Relaxed structures from a DFT study of the reaction Si-H + NH3 → Si-NH2 + H2 of one molecule with one Si-H bond in hydrogenated amorphous silicon nitride (SiN:H) with 20% H (modelled as Si44N62H26)

They can include metastable forms, forms that only their symmetry keeps from distorting, and reference structures, such as a clean host or a free molecule. Many lattices were held, and may come from another functional. Learned potentials proposed many of the starting structures, and made any amorphous part.

A cell of the film with the gas or its products, at a minimum along the reaction's path (29 H, 63 N and 44 Si atoms), relaxed in r2SCAN+rVV10:
136
Lattice="11.0636 -0.2972 -0.3035 -0.2843 11.68 0.162 -0.305 0.1654 11.3436" pbc="T T T"
N 9.311 0.941 0.103
Si 2.899 8.106 0.317
N 4.563 8.753 0.331
N 6.227 4.638 0.612
N 6.428 0.12 0.744
N 0.999 0.406 0.654
N 1.355 5.253 0.666
Si 4.814 0.992 0.863
N 10.315 3.453 0.887
Si 0.907 3.639 0.936
Si 1.692 10.701 0.963
Si 6.708 3.054 1.12
H 9.924 4.322 1.24
Si 10.462 8.134 1.162
H 5.813 5.226 1.339
Si 9.55 2.039 1.415
H 9.109 8.666 1.356
N 3.292 11.511 1.43
H 7.032 9.118 1.609
H 8.949 10.591 1.769
N 2.321 7.465 1.92
N 0.514 9.685 1.939
N 5.448 2.23 2.029
N 10.607 6.654 2.032
N 1.893 2.727 2.063
N 8.137 2.716 2.103
Si 1.12 6.196 2.103
Si 4.905 8.773 2.057
Si 1.16 1.165 2.244
H 7.79 5.335 2.353
N 6.422 9.427 2.382
Si 6.761 11.122 2.414
N 10.66 1.235 2.528
H 4.937 7.36 2.521
N 8.424 11.138 2.451
N 3.676 9.497 3.144
Si 3.229 11.193 3.114
H 3.721 4.294 3.151
N 8.384 5.201 3.176
H 7.799 8.197 3.194
Si 9.786 0.107 3.436
Si 2.373 3.721 3.384
Si 9.476 6.503 3.379
N 1.55 11.557 3.436
N 1.231 5.055 3.454
Si 2.612 8.174 3.522
Si 0.559 10.142 3.583
N 6.716 0.247 3.738
Si 5.777 1.715 3.665
Si 8.441 3.54 3.662
N 8.643 7.95 3.721
N 4.234 0.729 3.829
N 10.249 10.345 4.092
H 3.234 7.147 4.382
N 1.204 8.762 4.387
N 7.174 2.811 4.549
N 9.997 3.465 4.545
N 10.511 6.235 4.716
N 2.337 2.761 4.825
Si 9.097 9.224 4.759
N 9.19 0.79 4.899
Si 0.188 5.015 4.886
Si 3.526 1.532 5.098
Si 7.648 -0.001 5.19
H 4.814 3.482 5.208
H 6.86 9.436 5.165
N 4.981 2.479 5.322
N 7.693 9.99 5.374
Si 0.268 7.92 5.612
Si 9.956 2.149 5.701
N 10.088 8.604 6.008
Si 6.571 2.369 6.113
N 1.226 4.854 6.268
Si 1.819 3.268 6.406
H -0.101 11.546 6.412
N 3.26 0.649 6.528
N 6.82 0.657 6.601
H 2.537 11.411 6.689
N 0.448 2.298 6.823
H 9.002 2.452 6.804
N 1.336 7.521 6.843
H 1.755 10.007 6.779
H 6.744 3.329 7.21
N 3.251 3.212 7.429
Si 10.116 9.583 7.428
N -0.272 11.438 7.412
Si 1.54 5.992 7.514
H 7.813 9.263 7.562
Si 1.649 8.918 7.762
Si 3.503 1.544 7.953
N 3.243 6.001 7.975
Si 0.526 1.152 8.13
N 8.566 9.551 8.182
H 4.649 9.82 8.191
Si 6.273 0.117 8.284
H 7.544 5.08 8.515
N 5.136 1.452 8.612
Si 3.689 4.465 8.568
N 3.115 8.753 8.582
H 9.48 1.006 8.671
N 0.262 9.181 8.74
N 5.359 10.172 8.837
N 2.094 1.347 8.978
N 0.626 5.829 9.009
N 10.427 1.112 9.05
H -0.056 6.588 9.055
Si 3.629 7.205 9.142
N 5.237 4.339 9.299
H 3.077 9.45 9.338
N 7.572 0.076 9.457
N 7.693 5.183 9.521
H 8.487 5.803 9.699
N 5.267 7.238 9.66
Si 8.185 10.198 9.717
Si 5.287 2.696 9.891
N 2.578 4.215 9.852
H 7.911 4.239 9.883
H 0.132 3.064 10.146
Si 5.488 8.95 10.246
Si 2.329 2.55 10.274
Si 1.674 5.572 10.406
Si 6.093 5.763 10.414
Si -0.007 9.434 10.376
N 9.802 10.374 10.398
N 2.63 6.983 10.549
Si 10.387 0.388 10.642
N 7.127 9.225 10.698
N 6.698 2.522 10.848
N 3.926 2.147 10.903
N 0.767 2.859 10.921
N 10.316 7.814 10.854
Si 7.359 0.913 10.967
H -0.405 7.161 11.046
H 7.564 8.364 11.04
N 1.605 9.679 11.084
H 6.998 6.729 11.192

A cell of the film with the gas or its products, at a minimum along the reaction's path (29 H, 63 N and 44 Si atoms), relaxed in r2SCAN+rVV10:
136
Lattice="11.0636 -0.2972 -0.3035 -0.2843 11.68 0.162 -0.305 0.1654 11.3436" pbc="T T T"
N 9.287 0.913 0.146
Si 2.862 8.081 0.355
N 4.544 8.716 0.365
N 6.216 4.723 0.59
N 0.968 0.39 0.687
N 1.345 5.224 0.709
N 6.413 0.099 0.788
Si 4.811 0.98 0.893
N 10.339 3.416 0.972
Si 0.911 3.612 0.97
H 9.867 4.309 1.026
Si 1.673 10.69 0.992
Si 6.703 3.085 1.113
H 5.435 5.075 1.15
Si 10.457 8.097 1.194
H 9.1 8.63 1.394
Si 9.531 2.027 1.452
N 3.276 11.506 1.452
H 7.021 9.092 1.654
H 8.932 10.557 1.816
N 5.442 2.258 2.037
N 2.296 7.444 1.959
N 0.492 9.666 1.968
N 1.887 2.702 2.103
N 8.116 2.742 2.109
Si 1.095 6.169 2.133
N 10.58 6.621 2.072
Si 4.883 8.751 2.092
Si 1.139 1.149 2.277
N 6.402 9.403 2.418
H 7.63 5.39 2.535
Si 6.744 11.098 2.452
N 8.406 11.108 2.493
N 10.639 1.216 2.561
H 4.912 7.341 2.565
Si 3.215 11.186 3.134
H 3.705 4.274 3.19
H 7.779 8.189 3.242
N 3.656 9.486 3.168
N 8.318 5.212 3.272
Si 2.355 3.705 3.421
Si 9.451 6.486 3.419
Si 9.771 0.088 3.47
N 1.222 5.042 3.493
N 1.536 11.539 3.46
Si 2.596 8.158 3.554
Si 0.544 10.123 3.611
Si 5.771 1.721 3.68
Si 8.415 3.539 3.69
N 6.694 0.237 3.763
N 4.219 0.739 3.832
N 8.631 7.942 3.755
N 10.242 10.332 4.13
H 3.226 7.141 4.418
N 1.191 8.747 4.418
N 7.155 2.784 4.572
N 9.972 3.455 4.571
N 10.494 6.221 4.752
Si 9.091 9.211 4.794
N 9.169 0.772 4.928
N 2.314 2.742 4.859
Si 0.173 4.999 4.913
Si 3.511 1.521 5.117
Si 7.629 -0.021 5.215
H 6.852 9.41 5.199
H 4.801 3.469 5.259
N 4.964 2.464 5.358
N 7.68 9.972 5.404
Si 0.264 7.905 5.647
Si 9.926 2.137 5.729
N 10.081 8.588 6.041
Si 6.557 2.34 6.145
N 1.203 4.836 6.295
Si 1.783 3.247 6.434
H -0.138 11.543 6.448
N 3.234 0.621 6.537
N 6.805 0.618 6.632
H 9.093 6.003 6.723
H 2.51 11.383 6.689
H 8.969 2.44 6.829
H 1.772 9.977 6.827
N 0.414 2.282 6.86
N 1.334 7.497 6.872
H 6.742 3.292 7.244
N -0.298 11.425 7.448
N 3.212 3.178 7.461
Si 10.112 9.562 7.464
Si 1.505 5.966 7.558
H 7.805 9.267 7.571
N 8.918 5.873 7.722
H 8.213 5.143 7.82
Si 1.649 8.884 7.805
Si 3.474 1.501 7.97
N 3.216 5.974 8.027
H 8.505 6.741 8.062
Si 0.502 1.136 8.168
N 8.555 9.51 8.214
H 4.667 9.73 8.227
Si 6.264 0.052 8.311
N 5.113 1.382 8.622
Si 3.649 4.424 8.583
N 3.119 8.711 8.631
H 9.463 1.072 8.736
H 10.684 5.543 8.651
N 0.265 9.181 8.773
N 5.374 10.091 8.873
N 2.076 1.326 9.008
N 0.643 5.727 9.035
N 10.417 1.099 9.108
N 5.244 4.242 9.229
Si 3.594 7.161 9.215
H 3.081 9.417 9.379
N 7.546 0.02 9.508
N 5.238 7.139 9.777
Si 8.168 10.146 9.753
Si 5.292 2.608 9.887
N 2.669 4.206 9.958
H 7.391 5.654 9.954
H 0.085 2.882 10.21
Si 5.951 5.527 10.244
Si 2.344 2.537 10.304
Si 5.479 8.871 10.304
Si 1.646 5.523 10.443
Si -0.013 9.401 10.406
N 9.78 10.34 10.431
H 10.458 6.825 10.637
N 2.578 6.956 10.592
Si 10.348 0.338 10.686
N 7.128 9.124 10.729
N 3.937 2.104 10.912
N 6.679 2.494 10.87
N 0.803 2.872 10.941
N 10.33 7.795 10.897
Si 7.342 0.888 11.007
H 7.626 8.31 11.094
N 1.594 9.667 11.119

A cell of the film with the gas or its products, at a minimum along the reaction's path (29 H, 63 N and 44 Si atoms), relaxed in r2SCAN+rVV10:
136
Lattice="11.0636 -0.2972 -0.3035 -0.2843 11.68 0.162 -0.305 0.1654 11.3436" pbc="T T T"
N 9.32 0.925 0.066
Si 2.896 8.068 0.291
N 4.577 8.71 0.294
N 6.24 4.702 0.49
N 1.002 0.374 0.627
N 6.44 0.109 0.714
N 1.41 5.195 0.657
Si 4.834 0.989 0.827
N 10.354 3.429 0.863
Si 0.94 3.597 0.908
Si 1.717 10.685 0.928
Si 6.733 3.083 1.042
H 5.459 5.065 1.041
H 9.946 4.318 1.131
H 7.295 6.6 1.071
Si 10.54 8.082 1.143
H 7.611 7.224 1.335
H 9.18 8.628 1.277
Si 9.562 2.032 1.374
N 3.312 11.502 1.388
H 7.033 9.122 1.556
H 8.958 10.557 1.733
N 2.332 7.433 1.897
N 0.562 9.653 1.914
N 5.473 2.263 1.97
N 1.917 2.686 2.034
N 8.149 2.744 2.041
N 10.615 6.607 2.024
Si 4.915 8.75 2.023
Si 1.13 6.156 2.065
Si 1.167 1.137 2.215
N 6.43 9.414 2.34
Si 6.772 11.105 2.378
N 8.435 11.109 2.412
N 10.666 1.216 2.489
H 4.945 7.343 2.503
H 7.602 5.405 2.583
H 3.736 4.264 3.115
N 3.685 9.481 3.102
Si 3.248 11.182 3.071
N 8.35 5.2 3.245
H 7.817 8.192 3.166
Si 2.386 3.694 3.349
Si 9.797 0.083 3.394
N 1.251 5.027 3.428
Si 9.48 6.477 3.368
N 1.57 11.538 3.407
Si 2.628 8.151 3.491
Si 5.804 1.722 3.614
Si 8.449 3.526 3.633
Si 0.585 10.12 3.557
N 6.726 0.237 3.692
N 8.667 7.942 3.682
N 4.255 0.736 3.763
N 10.269 10.327 4.054
H 3.26 7.135 4.355
N 1.225 8.741 4.364
N 7.184 2.775 4.506
N 10.012 3.439 4.498
N 10.53 6.211 4.695
Si 9.12 9.208 4.724
N 2.347 2.732 4.786
N 9.198 0.765 4.854
Si 0.204 4.99 4.853
Si 3.545 1.513 5.049
Si 7.657 -0.025 5.146
H 6.882 9.403 5.139
H 4.825 3.465 5.198
N 4.995 2.46 5.29
N 7.71 9.97 5.332
Si 0.287 7.896 5.584
Si 9.96 2.124 5.656
N 10.107 8.583 5.973
Si 6.586 2.339 6.081
N 1.237 4.823 6.239
Si 1.815 3.231 6.359
H -0.109 11.522 6.374
N 3.27 0.607 6.466
N 6.83 0.616 6.562
H 2.544 11.37 6.614
N 0.449 2.265 6.778
H 9.005 2.427 6.756
N 1.352 7.493 6.817
H 1.797 9.975 6.772
H 6.774 3.293 7.178
N 3.243 3.158 7.38
Si 10.133 9.554 7.396
N -0.271 11.411 7.375
Si 1.537 5.963 7.488
H 7.832 9.202 7.535
Si 1.673 8.88 7.746
Si 3.499 1.487 7.901
N 3.25 5.967 7.945
Si 0.524 1.126 8.09
Si 6.287 0.054 8.241
N 8.582 9.5 8.152
H 4.676 9.745 8.158
Si 3.653 4.411 8.501
H 9.485 1.015 8.64
N 5.133 1.378 8.563
N 3.14 8.699 8.571
N 0.279 9.162 8.709
N 5.388 10.097 8.801
N 2.097 1.307 8.935
H 7.911 6.058 8.918
N 10.435 1.099 9.014
N 0.635 5.787 8.979
H -0.086 6.504 9.056
Si 3.634 7.148 9.141
N 5.227 4.244 9.178
H 3.106 9.401 9.323
N 7.572 0.027 9.433
N 5.281 7.139 9.69
Si 8.2 10.163 9.681
Si 5.299 2.612 9.824
N 2.589 4.187 9.818
N 7.677 5.744 9.858
H 0.143 3.035 10.121
H 8.264 4.943 10.094
Si 2.338 2.517 10.227
Si 5.994 5.533 10.152
Si 5.508 8.878 10.227
Si 0.024 9.414 10.347
N 9.814 10.357 10.346
Si 1.661 5.545 10.384
N 2.639 6.938 10.534
H 9.807 7.124 10.501
Si 10.395 0.367 10.604
N 7.158 9.142 10.65
N 6.699 2.496 10.794
Si 7.372 0.894 10.931
N 3.939 2.121 10.851
N 0.786 2.82 10.888
N 10.536 7.737 10.867
H 7.622 8.286 10.956
N 1.629 9.662 11.055

A cell of the film after the reaction, with the volatile product taken out (27 H, 63 N and 44 Si atoms), relaxed in r2SCAN+rVV10:
134
Lattice="11.0636 -0.2972 -0.3035 -0.2843 11.68 0.162 -0.305 0.1654 11.3436" pbc="T T T"
N 9.313 0.924 0.071
Si 2.888 8.074 0.292
N 4.567 8.719 0.295
N 6.286 4.733 0.507
N 0.99 0.377 0.628
N 6.434 0.111 0.718
N 1.409 5.198 0.66
Si 4.829 0.996 0.828
N 10.349 3.429 0.857
Si 0.937 3.6 0.908
Si 1.705 10.689 0.932
Si 6.734 3.094 1.045
H 9.947 4.317 1.139
H 5.561 5.149 1.096
Si 10.526 8.076 1.135
H 9.149 8.582 1.262
Si 9.559 2.034 1.374
N 3.304 11.508 1.387
H 7.04 9.099 1.571
H 8.956 10.549 1.74
N 2.328 7.439 1.898
N 0.537 9.655 1.911
N 5.47 2.271 1.969
N 1.912 2.688 2.038
N 8.147 2.742 2.043
N 10.618 6.607 2.021
Si 4.908 8.752 2.022
Si 1.13 6.158 2.066
Si 1.16 1.14 2.215
N 6.427 9.407 2.341
H 7.708 5.372 2.415
Si 6.768 11.101 2.379
N 8.432 11.103 2.416
N 10.659 1.219 2.492
H 4.942 7.342 2.494
H 3.732 4.265 3.118
N 3.681 9.485 3.101
Si 3.243 11.186 3.069
N 8.361 5.205 3.187
H 7.821 8.189 3.152
Si 9.791 0.086 3.396
Si 2.382 3.695 3.352
N 1.247 5.029 3.43
Si 9.484 6.482 3.361
N 1.563 11.535 3.4
Si 2.622 8.155 3.493
Si 5.801 1.727 3.612
Si 8.445 3.537 3.625
Si 0.574 10.12 3.554
N 6.722 0.24 3.692
N 8.668 7.945 3.675
N 4.25 0.74 3.761
N 10.265 10.332 4.062
H 3.256 7.141 4.358
N 1.217 8.742 4.363
N 7.182 2.786 4.505
N 10.001 3.448 4.503
N 10.521 6.214 4.696
Si 9.113 9.21 4.724
N 2.343 2.734 4.789
N 9.192 0.769 4.856
Si 0.199 4.994 4.854
Si 7.652 -0.022 5.147
Si 3.543 1.516 5.05
H 6.875 9.407 5.138
H 4.822 3.468 5.195
N 4.993 2.463 5.289
N 7.703 9.972 5.334
Si 0.279 7.899 5.586
Si 9.953 2.13 5.658
N 10.098 8.585 5.975
Si 6.585 2.345 6.079
N 1.233 4.827 6.24
Si 1.813 3.236 6.363
H -0.123 11.527 6.378
N 3.27 0.612 6.469
N 6.827 0.621 6.564
H 2.541 11.376 6.618
N 0.444 2.27 6.782
H 8.999 2.43 6.76
N 1.346 7.497 6.818
H 1.789 9.98 6.771
H 6.77 3.299 7.177
N 3.245 3.166 7.383
Si 10.123 9.557 7.399
N -0.284 11.416 7.379
Si 1.536 5.966 7.489
H 7.822 9.196 7.543
Si 1.667 8.885 7.745
Si 3.499 1.494 7.903
N 3.249 5.974 7.945
Si 0.52 1.129 8.093
Si 6.284 0.059 8.244
N 8.573 9.495 8.16
H 4.677 9.745 8.159
Si 3.658 4.421 8.506
H 9.482 1.024 8.646
N 5.133 1.386 8.566
N 3.135 8.705 8.569
N 0.274 9.168 8.709
N 5.384 10.101 8.804
N 2.095 1.313 8.934
H 7.91 6.078 8.906
N 10.432 1.1 9.022
N 0.634 5.79 8.98
H -0.087 6.507 9.058
Si 3.628 7.155 9.143
N 5.233 4.259 9.192
H 3.103 9.41 9.319
N 7.565 0.023 9.441
N 5.274 7.149 9.695
Si 8.189 10.155 9.691
Si 5.3 2.621 9.827
N 2.592 4.194 9.818
N 7.683 5.784 9.855
H 0.13 3.003 10.127
H 8.281 4.996 10.107
Si 2.338 2.525 10.226
Si 6.004 5.553 10.167
Si 5.498 8.883 10.233
Si 0.019 9.415 10.348
Si 1.658 5.548 10.385
N 9.804 10.353 10.35
N 2.632 6.946 10.534
H 9.803 7.126 10.488
Si 10.383 0.36 10.608
N 7.147 9.132 10.666
N 6.696 2.502 10.8
Si 7.364 0.897 10.938
N 3.938 2.128 10.851
N 0.792 2.829 10.889
N 10.534 7.733 10.861
H 7.607 8.268 10.963
N 1.62 9.667 11.059

A cell of the film with the gas or its products, at a minimum along the reaction's path (29 H, 63 N and 44 Si atoms), relaxed in r2SCAN+rVV10:
136
Lattice="11.0636 -0.2972 -0.3035 -0.2843 11.68 0.162 -0.305 0.1654 11.3436" pbc="T T T"
N 9.299 0.896 0.182
Si 2.86 8.06 0.363
N 4.55 8.679 0.37
N 6.404 4.717 0.534
N 0.986 0.382 0.742
N 1.266 5.221 0.68
N 6.422 0.104 0.833
Si 4.815 0.968 0.923
H 9.862 4.215 0.864
Si 0.943 3.585 1.043
Si 1.676 10.673 1.027
Si 6.766 3.059 1.115
N 10.381 3.383 1.109
H 3.444 4.782 1.121
H 5.952 5.342 1.201
Si 10.442 8.106 1.225
H 9.092 8.649 1.428
Si 9.56 1.981 1.51
N 3.297 11.475 1.467
H 7.034 9.087 1.666
H 8.945 10.551 1.849
N 2.293 7.411 1.959
N 0.501 9.648 1.998
N 5.457 2.281 2.064
N 8.13 2.69 2.143
H 4.451 3.878 2.077
N 3.725 4.623 2.091
Si 1.058 6.156 2.136
N 10.562 6.624 2.088
Si 4.892 8.735 2.094
N 1.949 2.709 2.176
Si 1.187 1.155 2.346
H 7.833 5.279 2.368
N 6.407 9.391 2.427
H 4.11 5.494 2.462
Si 6.756 11.085 2.491
N 8.419 11.097 2.53
N 10.668 1.178 2.608
H 4.951 7.318 2.565
Si 3.235 11.148 3.15
N 8.346 5.172 3.246
N 3.662 9.443 3.172
H 7.779 8.159 3.276
Si 9.453 6.46 3.448
Si 9.79 0.06 3.515
Si 2.507 3.813 3.482
N 1.24 5.053 3.492
N 1.563 11.499 3.492
Si 2.591 8.121 3.561
Si 0.558 10.098 3.643
Si 5.78 1.702 3.724
Si 8.428 3.509 3.717
N 6.708 0.221 3.799
N 4.237 0.706 3.835
N 8.629 7.913 3.792
N 10.252 10.299 4.164
H 3.665 4.41 4.279
H 3.238 7.097 4.406
N 1.198 8.711 4.439
N 7.154 2.77 4.602
N 9.98 3.424 4.594
N 2.237 2.611 4.843
N 10.5 6.184 4.771
Si 9.095 9.181 4.828
Si 0.189 4.965 4.905
N 9.18 0.746 4.968
Si 3.484 1.465 5.122
Si 7.641 -0.042 5.254
H 4.761 3.414 5.253
H 6.861 9.381 5.267
N 4.953 2.409 5.374
N 7.691 9.952 5.435
Si 0.261 7.866 5.664
Si 9.929 2.119 5.765
N 10.089 8.554 6.071
Si 6.542 2.323 6.173
N 1.238 4.786 6.277
Si 1.787 3.178 6.413
H -0.137 11.518 6.494
N 3.251 0.562 6.56
N 6.81 0.597 6.666
H 2.488 11.344 6.726
N 0.406 2.26 6.907
H 8.962 2.425 6.853
N 1.338 7.462 6.886
H 1.766 9.94 6.852
H 6.719 3.274 7.272
N 3.212 3.132 7.467
Si 1.528 5.92 7.528
Si 10.119 9.525 7.494
N -0.285 11.39 7.495
H 7.825 9.134 7.659
Si 1.652 8.845 7.826
Si 3.474 1.46 7.985
N 3.225 5.935 8.032
Si 0.499 1.113 8.205
H 4.682 9.702 8.236
Si 6.273 0.024 8.336
N 8.57 9.487 8.252
Si 3.637 4.38 8.584
N 3.127 8.669 8.643
N 5.107 1.339 8.66
H 9.469 1.052 8.783
N 0.27 9.126 8.803
N 5.383 10.058 8.889
N 2.08 1.295 9.038
N 0.616 5.705 9.006
H -0.271 6.204 9.022
N 10.425 1.085 9.15
Si 3.6 7.119 9.227
N 5.22 4.201 9.255
H 3.103 9.383 9.383
N 7.549 -0.01 9.544
H 7.414 5.638 9.725
N 5.246 7.103 9.787
Si 8.184 10.125 9.785
Si 5.286 2.572 9.908
N 2.618 4.184 9.945
Si 6.012 5.495 10.168
Si 2.33 2.507 10.326
H 0.094 2.902 10.27
Si 5.491 8.839 10.307
Si 1.604 5.509 10.429
Si -0.011 9.384 10.434
N 9.796 10.329 10.465
N 2.572 6.921 10.604
Si 10.372 0.331 10.731
N 7.136 9.093 10.749
H 10.502 6.812 10.751
N 6.685 2.465 10.877
N 10.303 7.789 10.925
Si 7.355 0.865 11.037
N 3.932 2.11 10.952
N 0.806 2.839 11.005
H 7.636 8.273 11.097
N 1.595 9.648 11.146

A cell of the film with the gas or its products, at a minimum along the reaction's path (29 H, 63 N and 44 Si atoms), relaxed in r2SCAN+rVV10:
136
Lattice="11.0636 -0.2972 -0.3035 -0.2843 11.68 0.162 -0.305 0.1654 11.3436" pbc="T T T"
N 9.277 0.895 0.084
Si 2.853 8.062 0.298
N 4.534 8.693 0.304
N 6.275 4.717 0.489
N 0.959 0.373 0.633
N 1.317 5.214 0.644
N 6.402 0.085 0.723
Si 4.801 0.965 0.824
N 10.331 3.395 0.909
Si 0.906 3.594 0.916
Si 1.661 10.673 0.933
Si 6.719 3.069 1.03
H 9.864 4.288 0.996
H 5.574 5.173 1.078
Si 10.439 8.097 1.145
H 9.086 8.637 1.343
Si 9.527 2.005 1.39
N 3.268 11.487 1.384
H 7.005 9.081 1.58
H 8.921 10.55 1.751
N 2.285 7.424 1.904
N 0.488 9.652 1.917
N 5.449 2.25 1.961
N 8.112 2.721 2.043
N 10.564 6.617 2.014
Si 4.871 8.741 2.03
N 1.883 2.69 2.052
Si 1.073 6.154 2.08
Si 1.132 1.137 2.225
H 7.685 5.344 2.396
N 6.391 9.388 2.35
Si 6.732 11.083 2.39
N 8.394 11.096 2.431
N 10.629 1.196 2.504
H 4.49 3.936 2.492
H 4.907 7.329 2.507
N 3.863 4.432 3.124
H 3.967 5.441 3.124
N 3.643 9.472 3.106
Si 3.204 11.175 3.068
N 8.317 5.188 3.185
H 7.763 8.175 3.18
Si 9.757 0.071 3.413
Si 2.336 3.716 3.367
N 1.185 5.03 3.44
Si 9.435 6.472 3.364
N 1.528 11.523 3.405
Si 2.575 8.151 3.496
Si 5.768 1.705 3.621
Si 8.404 3.519 3.627
Si 0.533 10.111 3.56
N 6.679 0.216 3.701
N 4.205 0.738 3.749
N 8.612 7.926 3.698
N 10.225 10.314 4.072
H 3.213 7.137 4.361
N 1.175 8.732 4.367
N 7.145 2.763 4.503
N 9.953 3.433 4.515
N 10.472 6.204 4.698
Si 9.071 9.193 4.738
N 2.279 2.714 4.785
N 9.153 0.752 4.869
Si 0.143 4.982 4.861
Si 3.497 1.515 5.042
H 4.793 3.45 5.092
Si 7.612 -0.039 5.157
H 6.837 9.384 5.173
N 4.953 2.451 5.281
N 7.665 9.957 5.345
H 6.238 5.807 5.373
Si 0.238 7.884 5.591
Si 9.906 2.116 5.674
H 5.72 5.962 5.89
N 10.063 8.571 5.984
Si 6.534 2.337 6.08
N 1.187 4.812 6.236
Si 1.765 3.218 6.361
H -0.157 11.514 6.394
N 3.227 0.603 6.46
N 6.785 0.606 6.568
H 2.501 11.366 6.606
N 0.397 2.258 6.799
H 8.951 2.413 6.773
N 1.31 7.479 6.818
H 1.756 9.961 6.774
H 6.735 3.285 7.177
N 3.196 3.151 7.387
Si 10.092 9.537 7.409
N -0.311 11.397 7.395
Si 1.496 5.946 7.486
H 7.799 9.146 7.562
Si 1.633 8.866 7.748
Si 3.46 1.477 7.898
N 3.202 5.955 7.958
Si 0.486 1.114 8.106
Si 6.254 0.034 8.243
N 8.542 9.491 8.162
H 4.657 9.711 8.162
Si 3.629 4.399 8.502
N 5.095 1.358 8.561
N 3.103 8.688 8.569
H 9.451 1.047 8.676
N 0.247 9.147 8.718
N 5.36 10.072 8.81
N 2.063 1.301 8.941
N 10.406 1.079 9.047
N 0.615 5.723 8.976
H -0.288 6.191 9.01
N 5.213 4.219 9.164
Si 3.583 7.139 9.151
H 3.074 9.397 9.315
N 7.533 -0.001 9.446
N 5.228 7.121 9.707
Si 8.157 10.127 9.695
Si 5.273 2.588 9.818
H 7.39 5.637 9.763
N 2.616 4.184 9.858
Si 5.966 5.508 10.13
Si 2.321 2.512 10.234
H 0.082 2.906 10.151
Si 5.47 8.853 10.236
Si 1.635 5.51 10.388
Si -0.031 9.383 10.351
N 9.769 10.324 10.376
N 2.572 6.936 10.535
Si 10.343 0.326 10.626
H 10.505 6.807 10.67
N 7.116 9.105 10.671
N 6.668 2.474 10.792
N 10.298 7.782 10.846
Si 7.333 0.869 10.94
N 3.918 2.099 10.85
N 0.787 2.843 10.891
H 7.614 8.284 11.019
N 1.579 9.643 11.063

A cell of the film after the reaction, with the volatile product taken out (27 H, 63 N and 44 Si atoms), relaxed in r2SCAN+rVV10:
134
Lattice="11.0636 -0.2972 -0.3035 -0.2843 11.68 0.162 -0.305 0.1654 11.3436" pbc="T T T"
N 9.282 0.901 0.083
Si 2.859 8.07 0.296
N 4.539 8.703 0.302
N 6.28 4.724 0.489
N 0.963 0.381 0.631
N 1.326 5.222 0.645
N 6.408 0.093 0.723
Si 4.807 0.973 0.823
N 10.334 3.402 0.898
Si 0.911 3.602 0.913
Si 1.667 10.681 0.932
Si 6.726 3.076 1.03
H 9.873 4.296 1.012
H 5.583 5.182 1.08
Si 10.445 8.105 1.144
H 9.093 8.644 1.34
Si 9.533 2.013 1.388
N 3.274 11.495 1.382
H 7.011 9.088 1.579
H 8.928 10.555 1.752
N 2.292 7.432 1.903
N 0.495 9.659 1.915
N 5.455 2.258 1.961
N 8.119 2.727 2.044
N 10.571 6.625 2.013
Si 4.877 8.749 2.027
N 1.888 2.698 2.05
Si 1.079 6.162 2.079
Si 1.138 1.145 2.223
N 6.397 9.396 2.349
H 7.691 5.353 2.397
Si 6.739 11.091 2.389
N 8.401 11.103 2.431
N 10.635 1.205 2.503
H 4.491 3.942 2.497
H 4.914 7.337 2.504
N 3.872 4.443 3.134
H 3.944 5.454 3.073
N 3.649 9.48 3.104
Si 3.21 11.182 3.066
N 8.326 5.195 3.183
H 7.772 8.184 3.178
Si 9.764 0.079 3.412
Si 2.341 3.723 3.367
N 1.19 5.037 3.438
Si 9.441 6.479 3.363
N 1.534 11.531 3.402
Si 2.582 8.159 3.495
Si 5.774 1.712 3.62
Si 8.411 3.528 3.627
Si 0.54 10.12 3.558
N 6.686 0.224 3.701
N 4.212 0.743 3.749
N 8.622 7.936 3.694
N 10.233 10.323 4.072
H 3.22 7.145 4.359
N 1.182 8.74 4.366
N 7.151 2.771 4.503
N 9.96 3.441 4.515
N 10.48 6.213 4.697
Si 9.08 9.202 4.737
N 2.285 2.721 4.784
N 9.16 0.761 4.869
Si 0.15 4.99 4.86
Si 3.503 1.52 5.041
H 4.795 3.456 5.086
Si 7.62 -0.029 5.157
H 6.844 9.396 5.162
N 4.958 2.458 5.279
N 7.672 9.966 5.343
Si 0.245 7.893 5.59
Si 9.914 2.124 5.673
N 10.071 8.58 5.983
Si 6.54 2.344 6.078
N 1.195 4.82 6.234
Si 1.772 3.226 6.361
H -0.149 11.524 6.394
N 3.234 0.61 6.46
N 6.791 0.615 6.567
H 2.507 11.374 6.608
N 0.404 2.266 6.799
H 8.959 2.421 6.773
N 1.317 7.486 6.816
H 1.763 9.968 6.773
H 6.737 3.295 7.174
N 3.203 3.159 7.386
Si 10.1 9.546 7.408
N -0.303 11.406 7.395
Si 1.503 5.953 7.485
H 7.805 9.161 7.556
Si 1.639 8.874 7.748
Si 3.467 1.485 7.898
N 3.209 5.962 7.957
Si 0.493 1.122 8.106
Si 6.259 0.042 8.243
N 8.549 9.502 8.159
H 4.661 9.719 8.161
Si 3.637 4.408 8.502
N 5.101 1.366 8.56
N 3.11 8.695 8.569
H 9.458 1.061 8.677
N 0.253 9.155 8.717
N 5.365 10.08 8.808
N 2.071 1.309 8.942
N 10.413 1.088 9.048
N 0.623 5.729 8.974
H -0.285 6.187 9.008
N 5.221 4.227 9.163
Si 3.59 7.146 9.15
H 3.08 9.404 9.315
N 7.539 0.007 9.445
N 5.234 7.128 9.707
Si 8.162 10.135 9.693
Si 5.281 2.596 9.817
H 7.397 5.644 9.766
N 2.627 4.193 9.859
Si 5.972 5.516 10.13
Si 2.33 2.521 10.233
H 0.084 2.894 10.153
Si 5.475 8.86 10.235
Si 1.642 5.516 10.387
Si -0.024 9.39 10.35
N 9.775 10.329 10.374
N 2.578 6.944 10.534
Si 10.347 0.33 10.626
H 10.512 6.813 10.669
N 7.122 9.113 10.669
N 3.926 2.107 10.85
N 6.675 2.482 10.792
N 10.305 7.789 10.844
Si 7.338 0.876 10.94
N 0.797 2.853 10.889
H 7.619 8.291 11.017
N 1.585 9.651 11.062
